Relaxed surfaces of ThOs2B2 (Fddd)

Miller indices refer to the conventional cell with roughly a = 6.5 Å, b = 9.2 Å, c = 10.2 Å. A slab's termination, or an adsorbate's site, needn't be the most stable one. Unless it was free, the lattice is the bulk crystal's, which may come from another functional.

A (111) slab with N added as an adsorbate (B8NOs8Th4), relaxed in RPBE with the first 11 atoms held:
21
Lattice="5.6538 0 0 -1.9587 5.7537 0 0 0 23.9433" pbc="T T F"
Th 4.35 1.233 6.743
B 2.899 3.601 7.01
Os 1.512 2.094 7.209
B 2.058 0.326 8.109
Os -1.247 4.383 8.199
Os 1.563 4.594 8.346
B 0.114 2.89 8.648
Os 0.552 1.063 9.6
B 3.047 5.034 9.793
Th 3.376 2.161 10.185
Th 0.542 4.315 11.258
B 0.882 1.429 11.66
Os 3.378 5.393 11.816
B 3.802 3.583 12.81
Os 2.343 1.87 13.12
Os -0.507 2.065 13.201
B 3.79 0.371 13.316
Os 2.422 4.378 14.2
B 0.9 2.758 14.579
Th -0.5 5.186 14.814
N 1.013 3.711 15.632

A (111) slab with N added as an adsorbate (B8NOs8Th4), relaxed in RPBE with the first 11 atoms held:
21
Lattice="5.6538 0 0 -1.9587 5.7537 0 0 0 23.9433" pbc="T T F"
Th 4.35 1.233 6.743
B 2.899 3.601 7.01
Os 1.512 2.094 7.209
B 2.058 0.326 8.109
Os -1.247 4.383 8.199
Os 1.563 4.594 8.346
B 0.114 2.89 8.648
Os 0.552 1.063 9.6
B 3.047 5.034 9.793
Th 3.376 2.161 10.185
Th 0.542 4.315 11.258
B 0.928 1.4 11.638
Os 3.367 5.399 11.847
B 3.841 3.607 12.815
Os 2.414 1.943 13.054
Os -0.431 2.108 13.156
B 3.867 0.401 13.254
B 1.024 3.033 14.256
Os 2.502 4.439 14.328
Th -0.256 5.463 14.875
N 3.45 4.9 15.809
